Relaxed point defects in La2Ti2O7 (Cmc21)

Each is one defect in a periodic cell, named by the atoms that it adds and removes. Nearby atoms may have rearranged, and its site needn't be the most stable one. Unless it was free, the lattice is the bulk crystal's, which may come from another functional.

One interstitial F atom (FLa16O56Ti16, charge +2, atomic moments summing to 0.9 μB), loosely relaxed in r2SCAN:
89
Lattice="7.8167 0 5.581 -7.8167 0 5.581 1.9542 -12.7968 0" pbc="T T T"
O 0.113 -7.214 1.026
O 1.897 -5.072 0.952
O 0.15 -12.534 1.368
O 3.578 -9.855 1.673
O 0.375 -9.837 1.651
O -1.8 -2.348 1.666
O 1.884 -2.31 1.72
La -1.941 -7.456 2.303
La 1.976 -7.793 2.542
Ti 1.961 -4.173 2.467
Ti -1.921 -4.113 2.522
O 3.92 -3.946 2.567
Ti 0.023 -11.224 2.779
Ti 3.923 -11.221 2.822
O 0.025 -3.857 2.922
La 3.926 -1.494 2.95
La 0.015 -1.295 2.861
O 1.985 -11.61 3.141
O 2.001 -5.62 3.677
O -1.961 -5.508 3.748
O 5.852 -5.509 3.727
O -3.76 -7.589 3.917
O -0.095 -7.524 3.923
O 4.046 -7.542 3.904
O -5.545 -0.323 4.12
O 2.179 -0.209 4.111
O 5.631 -0.166 4.112
O -2.19 -0.143 4.186
O -2.161 -2.789 4.389
O 5.662 -2.848 4.409
O -3.785 -10.435 4.544
O 4.05 -10.368 4.49
O 7.698 -10.376 4.5
O -0.064 -10.35 4.495
O 2.289 -2.897 4.48
O -4.976 -2.927 4.914
La 0.038 -5.257 5.049
La 7.838 -5.299 5.037
La -3.882 -5.301 5.136
La 3.923 -5.111 5.075
O -5.848 -8.81 5.197
O 1.986 -8.796 5.219
Ti -3.894 -8.632 5.38
Ti 0.029 -8.585 5.388
Ti 3.937 -8.55 5.383
Ti 7.801 -8.606 5.384
O 0.045 -1.341 5.4
Ti 5.855 -1.464 5.549
La 5.874 -11.463 5.611
La -1.886 -11.367 5.607
La 1.983 -11.269 5.615
Ti -1.822 -1.462 5.556
Ti 2.027 -1.51 5.593
La -5.903 -11.244 5.652
Ti -5.992 -1.239 5.688
O -1.927 -8.881 5.795
O 5.873 -8.866 5.808
O 3.934 -1.173 5.909
F -3.84 -1.04 6.083
O 1.943 -5.085 6.478
O -3.992 -7.22 6.609
O 0.13 -7.213 6.626
O 3.832 -7.16 6.6
O -1.892 -5.241 6.611
O 5.929 -5.181 6.643
O -4.072 -12.535 6.823
O 0.297 -12.543 6.917
O 3.715 -12.523 6.921
O 0.37 -9.866 7.235
O 3.556 -9.826 7.259
O -1.882 -2.335 7.262
O 1.91 -2.325 7.357
La -1.937 -7.493 7.891
Ti 1.96 -4.217 7.988
Ti -1.919 -4.14 8.046
O -1.94 -11.402 8.136
La 1.979 -7.835 8.124
O 5.869 -11.347 8.184
O 3.901 -3.888 8.198
O 0.011 -3.918 8.335
Ti 0.035 -11.264 8.363
Ti 3.898 -11.224 8.354
La 4.011 -1.38 8.351
La 0.004 -1.242 8.354
O 1.985 -11.598 8.794
O 2.008 -5.633 9.232
O -0.105 -7.548 9.495
O 1.547 -3.068 10.137
O -0.022 -1.123 10.994

One O vacancy (La24O83Ti24), relaxed in HSE06:
131
Lattice="0 0 11.171 -11.6573 0 0 5.8287 -12.8015 0" pbc="T T T"
La -1.942 -11.417 0.005
La 1.942 -11.417 0.005
O -5.829 -8.949 0.152
O 0 -1.228 0.323
O -7.775 -7.218 0.948
O -3.883 -7.218 0.948
O 0 -7.203 0.924
O -1.977 -5.171 0.984
O 1.977 -5.171 0.984
O -5.829 -5.186 1.051
O -3.771 -12.512 1.322
O 3.771 -12.512 1.322
O 0 -12.593 1.393
O -5.829 -2.396 1.622
O 0 -9.874 1.683
O -3.563 -9.84 1.724
O 3.563 -9.84 1.724
O -9.646 -2.383 1.718
O -2.011 -2.383 1.718
La -1.94 -7.681 2.283
La 1.94 -7.681 2.283
La -5.829 -7.528 2.278
Ti -9.7 -4.196 2.459
Ti -1.957 -4.196 2.459
Ti -5.829 -4.128 2.5
O 0 -3.97 2.634
O -5.829 -11.34 2.67
Ti -3.87 -11.261 2.745
Ti 3.87 -11.261 2.745
Ti 0 -11.265 2.806
O -7.777 -3.94 2.802
O -3.88 -3.94 2.802
La 0 -1.469 2.798
La -7.744 -1.359 2.798
La -3.913 -1.359 2.798
O -1.904 -11.665 3.095
O 1.904 -11.665 3.095
O -1.926 -5.621 3.676
O 1.926 -5.621 3.676
O -5.829 -5.543 3.732
O 0 -7.643 3.813
O -7.729 -7.629 3.878
O -3.928 -7.629 3.878
O -9.949 -0.243 4.111
O -1.709 -0.243 4.111
O -5.829 -2.622 4.169
O -3.909 -10.439 4.535
O 0 -10.424 4.54
O 3.909 -10.439 4.535
O -9.894 -2.933 4.467
O -1.763 -2.933 4.467
La -7.791 -5.291 5.044
La -3.866 -5.291 5.044
La 0 -5.134 5.054
Ti -3.895 -8.67 5.335
Ti 3.895 -8.67 5.335
Ti 0 -8.605 5.3
La -5.829 -11.553 5.527
O -1.941 -8.839 5.522
O 1.941 -8.839 5.522
Ti -9.733 -1.533 5.542
Ti -5.829 -1.49 5.544
Ti -1.924 -1.533 5.542
O -7.788 -1.215 5.482
O -3.869 -1.215 5.482
La -1.925 -11.43 5.595
La 1.925 -11.43 5.595
O -5.829 -8.936 5.684
O 0 -1.227 5.92
O -7.757 -7.209 6.533
O -3.9 -7.209 6.533
O 0 -7.184 6.508
O -1.971 -5.161 6.582
O 1.971 -5.161 6.582
O -5.829 -5.059 6.571
O -3.777 -12.507 6.905
O 0 -12.535 6.918
O 3.777 -12.507 6.905
O -3.697 -9.8 7.316
O 0 -9.837 7.313
O 3.697 -9.8 7.316
O -9.638 -2.363 7.296
O -2.02 -2.363 7.296
O -5.829 -2.309 7.34
La -1.944 -7.669 7.875
La 1.944 -7.669 7.875
La -5.829 -7.624 7.874
Ti -9.697 -4.175 8.055
Ti -1.96 -4.175 8.055
Ti -5.829 -4.12 8.086
O 0 -3.956 8.217
O -5.829 -11.422 8.318
Ti -3.882 -11.241 8.327
Ti 3.882 -11.241 8.327
Ti 0 -11.271 8.384
O -7.776 -3.913 8.391
O -3.881 -3.913 8.391
La 0 -1.438 8.376
La -7.77 -1.313 8.411
La -3.887 -1.313 8.411
O -1.937 -11.581 8.62
O 1.937 -11.581 8.62
O -5.829 -5.609 9.249
O -1.948 -5.611 9.261
O 1.948 -5.611 9.261
O 0 -7.599 9.399
O -7.721 -7.645 9.468
O -3.936 -7.645 9.468
O -9.882 -0.263 9.703
O -5.829 -0.25 9.684
O -1.775 -0.263 9.703
O -5.829 -2.956 10.014
O -9.889 -2.944 10.046
O -1.768 -2.944 10.046
O -3.92 -10.448 10.133
O 0 -10.42 10.129
O 3.92 -10.448 10.133
La -7.76 -5.261 10.612
La -3.897 -5.261 10.612
La 0 -5.165 10.627
Ti -3.891 -8.669 10.928
Ti 3.891 -8.669 10.928
Ti 0 -8.608 10.861
La -5.829 -11.557 11.133
O -1.936 -8.839 11.064
O 1.936 -8.839 11.064
Ti -9.732 -1.554 11.135
Ti -5.829 -1.554 11.081
Ti -1.925 -1.554 11.135
O -7.799 -1.268 11.138
O -3.858 -1.268 11.138

Ta in place of one Ti atom (La16O56TaTi15, charge +1), loosely relaxed in r2SCAN:
88
Lattice="7.8167 0 5.581 -7.8167 0 5.581 1.9542 -12.7968 0" pbc="T T T"
O 0.14 -7.282 1.047
O 1.82 -5.065 0.955
O 0.237 -12.579 1.295
O 3.682 -12.535 1.28
O 0.38 -9.888 1.61
O 3.537 -9.839 1.645
O -1.813 -2.398 1.644
O 1.832 -2.326 1.688
La -1.946 -7.492 2.321
O 3.904 -3.939 2.39
Ti -1.974 -4.137 2.547
La 1.966 -7.942 2.596
Ta 1.946 -4.151 2.558
Ti 0.002 -11.278 2.735
Ti 3.895 -11.257 2.736
La -0.019 -1.213 2.749
La 3.944 -1.409 2.774
O 0.015 -3.887 2.993
O 1.957 -11.585 3.152
O 2.032 -5.674 3.745
O -2.021 -5.523 3.785
O 5.756 -5.513 3.791
O -3.775 -7.593 3.901
O -0.123 -7.569 3.949
O 4.036 -7.629 3.902
O -5.62 -0.23 4.061
O -2.179 -0.214 4.064
O 2.184 -0.232 4.064
O 5.645 -0.204 4.074
O -5.501 -2.934 4.395
O -2.316 -2.906 4.368
O 2.307 -2.949 4.378
O 5.531 -2.894 4.361
O -3.772 -10.409 4.464
O -0.14 -10.405 4.456
O 4.045 -10.414 4.476
O 7.684 -10.406 4.454
La 7.807 -5.351 5.046
La -0.021 -5.359 5.124
O 1.958 -8.853 5.154
La -3.928 -5.114 5.201
La 3.907 -5.107 5.329
O 0.008 -1.373 5.3
Ti -0.029 -8.671 5.416
Ti 7.795 -8.663 5.399
Ti -3.914 -8.612 5.372
Ti 3.917 -8.629 5.382
Ti -5.838 -1.524 5.481
Ti -1.976 -1.528 5.497
Ti 1.97 -1.527 5.508
Ti 5.862 -1.525 5.499
La -1.963 -11.522 5.552
La 5.862 -11.529 5.55
La -5.857 -11.326 5.567
La 1.958 -11.325 5.583
O -1.963 -8.889 5.815
O 5.865 -8.896 5.819
O -3.906 -1.189 5.922
O 3.912 -1.207 5.907
O 0.111 -7.278 6.639
O -4.049 -7.187 6.592
O 3.806 -7.192 6.607
O 1.834 -5.084 6.57
O -1.875 -5.251 6.682
O 5.98 -5.254 6.684
O 0.227 -12.582 6.875
O 3.694 -12.56 6.855
O 0.376 -9.889 7.188
O 3.541 -9.848 7.221
O -1.828 -2.395 7.221
O 1.844 -2.367 7.247
La -1.987 -7.478 7.898
O 3.915 -3.981 7.953
O -1.952 -11.422 8.102
O 5.865 -11.416 8.095
Ti 1.929 -4.179 8.097
Ti -1.911 -4.134 8.135
La 1.966 -7.863 8.158
Ti 0.014 -11.277 8.315
Ti 3.893 -11.257 8.317
La 3.91 -1.465 8.342
La 0.003 -1.264 8.314
O 0 -3.91 8.527
O 1.963 -11.607 8.719
O 2.015 -5.641 9.288
O -0.14 -7.563 9.514
O 1.958 -8.856 10.708
O 0.014 -1.368 10.877

One interstitial Cu atom (CuLa16O56Ti16, charge +1), loosely relaxed in r2SCAN:
89
Lattice="7.8167 0 5.581 -7.8167 0 5.581 1.9542 -12.7968 0" pbc="T T T"
O -0.009 -1.198 0.36
O -0.094 -7.148 0.912
O 2.077 -5.226 1.15
O -0.366 -9.821 1.638
O 2.076 -2.39 1.66
La 1.927 -7.465 2.279
O -0.012 -3.962 2.375
O 1.951 -11.424 2.523
La -1.899 -7.747 2.498
Ti -2.001 -4.158 2.594
Ti 1.986 -4.116 2.615
Ti 3.896 -11.325 2.733
Ti -0.028 -11.235 2.73
La -0.024 -1.471 2.782
La 3.898 -1.245 2.757
O 3.903 -3.873 3.027
O -1.95 -11.594 3.141
O 5.863 -11.586 3.147
O 5.985 -5.61 3.727
O -1.869 -5.609 3.773
O 1.865 -5.523 3.812
O -3.992 -7.554 3.917
O 0.123 -7.639 3.862
O 3.773 -7.596 3.898
O -1.733 -0.214 4.091
O 1.722 -0.22 4.058
O -4.035 -10.405 4.447
O 3.768 -10.429 4.45
O -1.582 -2.916 4.4
O 1.567 -2.908 4.394
O 6.245 -2.937 4.413
O 0.121 -10.391 4.466
O 5.862 -8.867 5.113
La 3.951 -5.37 5.066
La -3.943 -5.346 5.08
O -1.943 -8.836 5.229
Ti 7.841 -8.624 5.331
La -0.022 -4.96 5.281
O -3.91 -1.383 5.31
O 3.905 -1.359 5.3
Ti -3.921 -8.673 5.376
Ti 3.902 -8.699 5.35
Ti 0.003 -8.597 5.364
La -5.864 -11.535 5.549
La 1.926 -11.525 5.549
La 7.79 -4.817 5.492
Ti -5.878 -1.523 5.517
Ti -1.941 -1.522 5.52
Ti 1.931 -1.517 5.521
Ti 5.872 -1.533 5.516
La -1.941 -11.329 5.569
La 5.871 -11.336 5.571
O -5.861 -8.882 5.77
O 1.954 -8.904 5.793
O 0.004 -1.185 5.94
O -3.797 -7.293 6.614
O 4.047 -7.301 6.575
O -0.096 -7.15 6.612
O -2.149 -5.002 6.56
O 2.132 -5.265 6.683
O 5.706 -5.119 6.669
O -3.677 -12.592 6.866
O -0.229 -12.558 6.859
O 4.137 -12.58 6.868
O 7.591 -12.545 6.865
O -3.565 -9.918 7.18
O -0.348 -9.875 7.211
O 4.252 -9.878 7.191
O 2.108 -2.392 7.234
O 5.715 -2.371 7.254
O -2.089 -2.328 7.283
O 0.006 -3.938 7.813
La 2.062 -7.667 7.866
O 1.956 -11.408 8.107
La -2.024 -8.112 8.11
Ti 2.014 -4.155 8.112
Ti -2.04 -4.123 8.097
Ti -0.012 -11.286 8.326
Ti 3.924 -11.28 8.307
Cu -0.134 -5.967 8.325
La 3.913 -1.255 8.338
La 0.008 -1.482 8.363
O 3.89 -3.905 8.619
O 0.135 -7.799 9.326
O 1.746 -5.544 9.364
O -1.724 -0.238 9.642
O 1.728 -0.218 9.66
O 1.565 -2.913 9.979
O 0.133 -10.449 10.069

One interstitial Cu atom (CuLa16O56Ti16, charge +3), loosely relaxed in r2SCAN:
89
Lattice="7.8167 0 5.581 -7.8167 0 5.581 1.9542 -12.7968 0" pbc="T T T"
O -0.005 -1.231 0.312
O -0.069 -7.078 0.919
O 2.056 -5.173 1.154
O -0.303 -9.771 1.594
O 2.076 -2.395 1.648
La 1.926 -7.447 2.316
La -1.957 -7.636 2.433
O -0.011 -3.961 2.424
O 1.941 -11.412 2.527
Ti 3.891 -11.303 2.727
Ti -0.023 -11.195 2.724
Ti -2.007 -4.132 2.652
Ti 2.003 -4.093 2.662
La 3.906 -1.219 2.732
La -0.013 -1.424 2.761
O 3.932 -3.889 3.008
O -1.947 -11.559 3.106
O 5.862 -11.565 3.116
O -1.932 -5.596 3.79
O 1.916 -5.526 3.813
O -3.981 -7.593 3.91
O 3.815 -7.582 3.888
O 0.062 -7.533 3.897
O -1.736 -0.19 4.084
O 1.722 -0.2 4.058
O 0.089 -10.358 4.441
O 3.804 -10.407 4.446
O -1.598 -2.885 4.359
O 1.598 -2.869 4.351
O 6.206 -2.944 4.42
O -4.044 -10.397 4.45
La -3.99 -5.383 5.086
La 3.986 -5.392 5.095
O 5.857 -8.809 5.253
Ti 3.89 -8.67 5.346
La -0.004 -5.129 5.254
O -3.896 -1.373 5.312
O 3.896 -1.347 5.305
O -1.946 -8.822 5.36
Ti -3.93 -8.674 5.388
Ti -0.007 -8.57 5.358
Ti 7.809 -8.579 5.437
La -5.886 -11.523 5.546
La 1.927 -11.503 5.528
Ti -5.85 -1.52 5.508
Ti -1.925 -1.502 5.496
Ti 1.917 -1.49 5.498
Ti 5.846 -1.517 5.516
La -1.946 -11.328 5.557
La 5.872 -11.311 5.553
O 1.943 -8.946 5.72
O -5.886 -8.844 5.725
La 7.803 -4.566 5.688
O 0.002 -1.171 5.928
O -2.161 -4.99 6.5
O 2.156 -4.998 6.508
O -3.835 -7.27 6.621
O 3.894 -7.281 6.613
O -0.006 -7.169 6.649
O 5.736 -5.135 6.714
O -3.69 -12.585 6.863
O -0.237 -12.562 6.862
O 4.149 -12.553 6.851
O 7.597 -12.526 6.86
O -3.61 -9.898 7.175
O -0.269 -9.844 7.223
O 4.164 -9.834 7.219
O 5.731 -2.38 7.235
O -2.012 -2.366 7.282
O 2.02 -2.358 7.274
La -2.026 -8.098 8.02
La 2.036 -8.124 7.961
O -0.003 -4.216 8.009
Ti -2.092 -4.123 8.031
Ti 2.097 -4.111 8.033
O 1.958 -11.393 8.111
Ti -0.01 -11.281 8.323
Ti 3.927 -11.283 8.3
La 3.917 -1.207 8.318
La 0.001 -1.448 8.401
O 3.884 -3.889 8.599
Cu 0.016 -5.905 8.768
O -1.773 -5.737 9.159
O 1.787 -5.709 9.162
O 0.066 -7.644 9.34
O 1.749 -0.225 9.639
O -1.736 -0.199 9.653
O 0.129 -10.337 10.01
O 1.593 -2.955 10.002

One interstitial Cu atom (CuLa16O56Ti16, charge +2, atomic moments summing to 1 μB), loosely relaxed in r2SCAN:
89
Lattice="7.8167 0 5.581 -7.8167 0 5.581 1.9542 -12.7968 0" pbc="T T T"
O -0.007 -1.22 0.335
O -0.093 -7.123 0.904
O 2.067 -5.205 1.172
O -0.347 -9.799 1.608
O 2.072 -2.401 1.654
La 1.927 -7.454 2.293
O -0.011 -3.962 2.406
O 1.945 -11.424 2.51
La -1.916 -7.73 2.496
Ti -1.994 -4.153 2.633
Ti 3.888 -11.318 2.717
Ti -0.03 -11.217 2.715
Ti 1.992 -4.106 2.661
La 3.904 -1.234 2.742
La -0.021 -1.447 2.776
O 3.914 -3.875 3.029
O -1.949 -11.578 3.119
O 5.859 -11.578 3.122
O 5.991 -5.67 3.674
O -1.895 -5.613 3.789
O 1.889 -5.526 3.835
O -3.992 -7.572 3.903
O 0.101 -7.588 3.878
O 3.789 -7.599 3.877
O -1.733 -0.209 4.087
O 1.726 -0.222 4.055
O -4.037 -10.405 4.438
O 0.113 -10.371 4.445
O 3.777 -10.431 4.439
O 6.236 -2.952 4.42
O -1.587 -2.911 4.389
O 1.571 -2.904 4.386
O 5.869 -8.865 5.121
La -3.962 -5.371 5.097
La 3.971 -5.394 5.085
O -1.945 -8.827 5.266
Ti 3.91 -8.699 5.325
Ti 7.816 -8.59 5.341
La -0.02 -5.041 5.289
O -3.904 -1.389 5.308
O 3.903 -1.369 5.3
Ti -3.948 -8.679 5.37
Ti -0.01 -8.586 5.358
La -5.877 -11.537 5.534
La 1.922 -11.523 5.54
Ti -5.861 -1.521 5.512
Ti -1.937 -1.515 5.508
Ti 1.925 -1.507 5.506
Ti 5.858 -1.531 5.514
La -1.941 -11.335 5.555
La 5.876 -11.34 5.556
La 7.811 -4.673 5.626
O -5.88 -8.865 5.738
O 1.955 -8.907 5.752
O 0.005 -1.188 5.938
O -2.166 -5.015 6.543
O -3.822 -7.294 6.611
O 4.036 -7.31 6.575
O -0.071 -7.152 6.636
O 2.155 -5.244 6.668
O 5.728 -5.111 6.689
O -3.68 -12.597 6.86
O -0.239 -12.566 6.855
O 4.152 -12.592 6.863
O 7.593 -12.541 6.858
O -3.58 -9.915 7.163
O -0.319 -9.867 7.201
O 4.216 -9.879 7.178
O 2.064 -2.416 7.241
O 5.725 -2.379 7.249
O -2.053 -2.358 7.282
La 2.074 -7.769 7.857
O -0.011 -4.103 7.885
O 1.956 -11.429 8.097
La -2.035 -8.098 8.053
Ti 2.066 -4.151 8.091
Ti -2.075 -4.136 8.071
Ti -0.01 -11.284 8.317
Ti 3.917 -11.286 8.294
La 3.912 -1.231 8.325
La 0.004 -1.49 8.381
Cu -0.026 -5.911 8.623
O 3.889 -3.906 8.616
O 0.092 -7.708 9.306
O 1.742 -5.58 9.352
O -1.73 -0.234 9.641
O 1.733 -0.227 9.647
O 0.135 -10.405 10.034
O 1.569 -2.928 9.981
